Relaxed structures from a DFT study of these cases:
- pentakis(dimethylamido)tantalum adsorbed on a full inhibitor layer of acetic acid (bound by AcOH → C2H3O2* + ½ H2; 6.7 per nm²) on bare Cu(111)
- the reaction Ta(NMe2)5 → C10H29N5Ta* + H* (by C-H scission; Ta(NMe2)5 = pentakis(dimethylamido)tantalum) at a full inhibitor layer of acetic acid (bound by AcOH → C2H3O2* + ½ H2; 6.7 per nm²) on bare Cu(111)
- the reaction Ta(NMe2)5 → Ta(NMe2)4* + NMe2* (Ta(NMe2)5 = pentakis(dimethylamido)tantalum) at a full inhibitor layer of acetic acid (bound by AcOH → C2H3O2* + ½ H2; 6.7 per nm²) on bare Cu(111)
- pentakis(dimethylamido)tantalum adsorbed on a full inhibitor layer of acetic acid (bound by AcOH → C2H3O2* + ½ H2; 6.7 per nm²), less one molecule per cell, on bare Cu(111)
- the reaction Ta(NMe2)5 → C10H29N5Ta* + H* (by C-H scission; Ta(NMe2)5 = pentakis(dimethylamido)tantalum) at a full inhibitor layer of acetic acid (bound by AcOH → C2H3O2* + ½ H2; 6.7 per nm²), less one molecule per cell, on bare Cu(111)
- the reaction [C2H3O2]* + Ta(NMe2)5 → NMe2* + [C2H3O2]Ta(NMe2)4* (Ta(NMe2)5 = pentakis(dimethylamido)tantalum) at a full inhibitor layer of acetic acid (bound by AcOH → C2H3O2* + ½ H2; 6.7 per nm²), less one molecule per cell, on bare Cu(111)
- the reaction Ta(NMe2)5 → Ta(NMe2)4* + NMe2* (Ta(NMe2)5 = pentakis(dimethylamido)tantalum) at a full inhibitor layer of acetic acid (bound by AcOH → C2H3O2* + ½ H2; 6.7 per nm²), less one molecule per cell, on bare Cu(111)

They can include metastable forms and reference structures, such as a clean host or a free molecule. Learned potentials proposed many of the starting structures, and made any amorphous part.

A slab (C18Cu108H27O18), relaxed in r2SCAN+rVV10 with the first 54 atoms held:
171
Lattice="13.0813 0 0 -6.5407 11.3288 0 0 0 25" pbc="T T F"
Cu 2.907 0 6
Cu 7.267 0 6
Cu 11.628 0 6
Cu 0.727 1.259 6
Cu 5.087 1.259 6
Cu 9.448 1.259 6
Cu -1.454 2.518 6
Cu 2.907 2.518 6
Cu 7.267 2.518 6
Cu 0.727 3.776 6
Cu 5.087 3.776 6
Cu 9.448 3.776 6
Cu -1.454 5.035 6
Cu 2.907 5.035 6
Cu 7.267 5.035 6
Cu -3.634 6.294 6
Cu 0.727 6.294 6
Cu 5.087 6.294 6
Cu -1.454 7.553 6
Cu 2.907 7.553 6
Cu 7.267 7.553 6
Cu -3.634 8.811 6
Cu 0.727 8.811 6
Cu 5.087 8.811 6
Cu -5.814 10.07 6
Cu -1.453 10.07 6
Cu 2.907 10.07 6
Cu 1.454 0 8.056
Cu 5.814 0 8.056
Cu 10.174 0 8.056
Cu -0.727 1.259 8.056
Cu 3.634 1.259 8.056
Cu 7.994 1.259 8.056
Cu 1.454 2.518 8.056
Cu 5.814 2.518 8.056
Cu 10.174 2.518 8.056
Cu -0.727 3.776 8.056
Cu 3.634 3.776 8.056
Cu 7.994 3.776 8.056
Cu -2.907 5.035 8.056
Cu 1.454 5.035 8.056
Cu 5.814 5.035 8.056
Cu -0.727 6.294 8.056
Cu 3.634 6.294 8.056
Cu 7.994 6.294 8.056
Cu -2.907 7.553 8.056
Cu 1.454 7.553 8.056
Cu 5.814 7.553 8.056
Cu -5.087 8.811 8.056
Cu -0.727 8.811 8.056
Cu 3.634 8.811 8.056
Cu -2.907 10.07 8.056
Cu 1.454 10.07 8.056
Cu 5.814 10.07 8.056
Cu 8.712 2.496 10.046
Cu 6.499 1.254 10.091
Cu 10.903 1.284 10.127
Cu -0.018 2.484 10.097
Cu 2.163 3.738 10.09
Cu -2.149 3.754 10.061
Cu 6.515 3.761 10.114
Cu 0.005 5.032 10.086
Cu 4.369 5.011 10.079
Cu 8.721 5.032 10.08
Cu -2.171 6.273 10.123
Cu 2.168 6.297 10.106
Cu 6.546 6.263 10.076
Cu 4.357 7.538 10.094
Cu 8.719 7.539 10.091
Cu 2.178 8.798 10.105
Cu 6.546 8.806 10.087
Cu -0.028 10.054 10.106
Cu 4.334 10.07 10.095
Cu 2.177 11.317 10.102
Cu 6.516 11.317 10.124
Cu 2.168 1.245 10.158
Cu 4.341 2.487 10.16
Cu -0.005 7.539 10.159
Cu -2.184 8.8 10.15
Cu -4.379 10.053 10.18
Cu -2.216 11.313 10.171
Cu 9.506 3.731 11.992
Cu 2.922 5.017 12.029
Cu 7.254 0.041 12.062
Cu 11.508 0.036 12.102
Cu 0.639 1.245 12.126
Cu 9.383 1.308 12.109
Cu 7.295 2.526 12.129
Cu 0.717 3.733 12.051
Cu -1.469 4.967 12.099
Cu 7.323 4.971 12.148
Cu 9.454 6.229 12.121
Cu 5.08 6.273 12.089
Cu 7.248 7.536 12.063
Cu 0.733 8.808 12.132
Cu 5.071 8.803 12.068
Cu 5.107 1.253 12.208
Cu 2.883 2.522 12.207
Cu 5.105 3.767 12.175
Cu 0.795 6.27 12.189
Cu -1.41 7.494 12.192
Cu 2.975 7.522 12.16
Cu -3.664 8.753 12.171
Cu -1.451 10.041 12.192
Cu 7.177 10.029 12.211
Cu 2.854 10.082 12.159
Cu -3.695 11.29 12.225
O -0.495 4.084 13.628
O 6.572 6.252 13.605
O -3.804 7.641 13.897
O 1.716 9.462 13.88
Cu 8.39 3.729 14.021
O 4.587 11.069 13.995
O 0.621 1.212 14.053
O 2.8 3.05 14.136
O 4.742 4.162 14.072
O 6.299 9.625 14.058
O -1.331 10.189 14.135
O 2.511 0.005 14.161
O 5.302 1.104 14.164
O 0.823 5.81 14.161
O -1.615 7.272 14.164
O 3.052 7.696 14.182
C 0.091 4.849 14.494
C -2.772 7.401 14.624
C 2.219 8.53 14.608
C 5.381 10.308 14.618
C 1.549 0.637 14.686
C 3.716 3.732 14.673
C -1.297 11.303 14.728
H 8.803 0.6 14.929
C 6.727 5.939 14.857
O 9.828 3.21 15.143
O 7.403 4.968 15.226
H 5.025 6.982 15.563
H 6.549 7.824 15.739
C 8.71 1.207 15.837
H 7.761 1.747 15.777
C 6.073 6.847 15.839
C 9.887 2.166 15.909
C -0.136 4.498 15.92
H 0.671 8.147 15.96
C 1.722 8.447 16.017
H 0.382 3.555 16.113
C 3.564 4.137 16.112
H -1.193 4.273 16.075
H 3.157 5.153 16.117
C -3.009 7.2 16.088
C 5.177 10.196 16.099
C 1.513 0.705 16.186
H -3.405 6.188 16.225
C -1.312 11.266 16.231
H 4.358 9.491 16.273
H -3.76 7.903 16.446
H 0.574 1.128 16.538
H 2.35 1.323 16.514
H 1.764 9.43 16.488
H 4.88 11.169 16.498
H 5.204 0.94 16.65
H 2.87 3.488 16.639
H 4.537 4.155 16.602
H 0.233 5.277 16.584
H -2.082 7.296 16.647
H 2.281 7.713 16.593
H 6.065 9.815 16.596
H -2.183 10.696 16.557
H -0.422 10.742 16.582
H -4.873 11.037 16.603
H 8.707 0.544 16.702
O 10.831 1.944 16.665
H 6.174 6.469 16.853
